Relaxed point defects in Ba2SnO4 (I4/mmm)

Each is one defect in a periodic cell, named by the atoms that it adds and removes. Nearby atoms may have rearranged, and its site needn't be the most stable one. Unless it was free, the lattice is the bulk crystal's, which may come from another functional.

Nb in place of one Sn atom (Ba18NbO36Sn8, charge +1), loosely relaxed in r2SCAN:
63
Lattice="-6.2371 -6.2371 -6.6589 -6.2371 6.2371 -6.6589 6.2371 -6.2371 -6.6589" pbc="T T T"
O -4.155 -4.157 -15.381
Ba -2.082 -6.24 -15.266
Ba -6.238 -2.086 -15.267
Ba -2.097 -2.098 -15.285
O -2.071 -8.335 -13.319
O -4.151 -6.24 -13.318
O -6.236 -4.159 -13.318
Sn -4.156 -4.16 -13.318
O -2.072 -4.145 -13.319
O -8.33 -2.077 -13.319
O -4.143 -2.076 -13.317
Sn -8.312 -0.003 -13.318
O -6.235 -0.003 -13.318
Sn -4.158 -0.002 -13.319
O -2.024 -0.004 -13.318
Ba -6.232 -6.24 -11.386
Ba -2.083 -6.24 -11.371
Ba -10.371 -2.1 -11.351
Ba -6.237 -2.086 -11.37
Ba -2.096 -2.102 -11.352
O 0.001 -8.353 -11.262
O -4.154 -4.156 -11.256
O 0.002 -4.126 -11.262
O -8.349 -0.002 -11.261
O -4.124 -0.001 -11.261
O 0 -0.004 -11.304
O -2.111 -6.24 -8.717
O 2.112 -6.241 -8.718
O -6.237 -2.115 -8.716
O -2.08 -2.085 -8.722
O 2.082 -2.085 -8.722
O -6.236 2.108 -8.716
O -2.08 2.077 -8.722
Ba -0.001 -4.158 -8.607
Ba -4.14 -4.142 -8.627
Ba 4.142 -4.143 -8.626
Ba -4.156 -0.003 -8.607
Ba 0.004 -0.003 -8.591
Ba -4.137 4.137 -8.628
O -4.21 -6.24 -6.661
O -6.235 -4.217 -6.66
O -2.093 -4.166 -6.659
O 2.096 -4.166 -6.662
Sn -6.236 -2.08 -6.66
O -4.163 -2.096 -6.66
Sn -2.079 -2.083 -6.659
O 0.001 -2.084 -6.66
Sn 2.082 -2.083 -6.659
O -6.237 -0.003 -6.658
O -2.082 -0.003 -6.659
Sn -6.236 2.074 -6.66
O -4.163 2.09 -6.659
Sn -2.079 2.078 -6.66
O -6.234 4.209 -6.662
Nb -6.235 6.234 -6.66
Ba 0.002 -4.157 -4.712
Ba -4.136 -4.141 -4.693
Ba 4.14 -4.141 -4.693
Ba -4.153 -0.004 -4.713
O -2.08 -2.084 -4.596
O 2.081 -2.087 -4.596
O -2.08 2.079 -4.597
O -0.001 -0.003 -2.018

Nb in place of one Sn atom (Ba18NbO36Sn8, charge +1), loosely relaxed in HSE06:
63
Lattice="-6.2371 -6.2371 -6.6589 -6.2371 6.2371 -6.6589 6.2371 -6.2371 -6.6589" pbc="T T T"
O -4.154 -8.317 -15.378
O -8.316 -4.155 -15.376
O -4.155 -4.161 -15.376
Ba -2.081 -6.239 -15.255
Ba -6.232 -2.088 -15.255
Ba -2.1 -2.104 -15.271
O -2.071 -8.334 -13.318
O -4.155 -6.24 -13.317
O -6.235 -4.163 -13.318
Sn -4.154 -4.158 -13.318
O -2.071 -4.147 -13.318
O -8.329 -2.076 -13.318
O -4.142 -2.076 -13.318
O -10.461 -0.003 -13.319
Sn -8.319 -0.003 -13.319
O -6.237 -0.003 -13.318
Sn -4.154 -0.003 -13.318
O -2.011 -0.003 -13.319
Ba -2.079 -6.238 -11.383
Ba -6.232 -2.087 -11.382
Ba -2.1 -2.102 -11.366
O 0 -8.354 -11.268
O -8.317 -4.155 -11.261
O -4.155 -4.161 -11.26
O 0 -4.126 -11.269
O -8.351 -0.005 -11.268
O -4.123 -0.001 -11.267
O 0.001 -0.003 -11.326
O -2.111 -6.241 -8.712
O 2.115 -6.24 -8.711
O -6.235 -2.116 -8.709
O -2.08 -2.087 -8.718
O -6.235 2.108 -8.71
Ba 0.003 -4.154 -8.598
Ba -4.133 -4.139 -8.61
Ba 4.135 -4.139 -8.612
Ba -4.149 -0.002 -8.598
Ba -0.003 -0.004 -8.595
Ba -4.137 4.133 -8.61
O -6.236 -4.229 -6.66
O -2.092 -4.167 -6.659
O 2.095 -4.167 -6.661
Sn -6.236 -2.085 -6.659
O -4.164 -2.096 -6.659
Sn -2.08 -2.084 -6.661
O 0.002 -2.081 -6.659
Sn 2.083 -2.085 -6.661
O -6.235 -0.002 -6.659
O -2.079 -0.003 -6.659
Sn -6.235 2.081 -6.66
O -4.163 2.09 -6.66
Sn -2.08 2.078 -6.66
O -6.236 4.224 -6.661
Nb -6.236 6.235 -6.658
Ba 0.002 -4.156 -4.721
Ba -4.135 -4.139 -4.707
Ba 4.137 -4.142 -4.707
Ba -4.151 -0.001 -4.722
Ba -0.004 -0.003 -4.724
Ba -4.138 4.132 -4.708
O -2.082 -2.086 -4.603
O 2.083 -2.083 -4.603
O 0 -0.001 -1.994
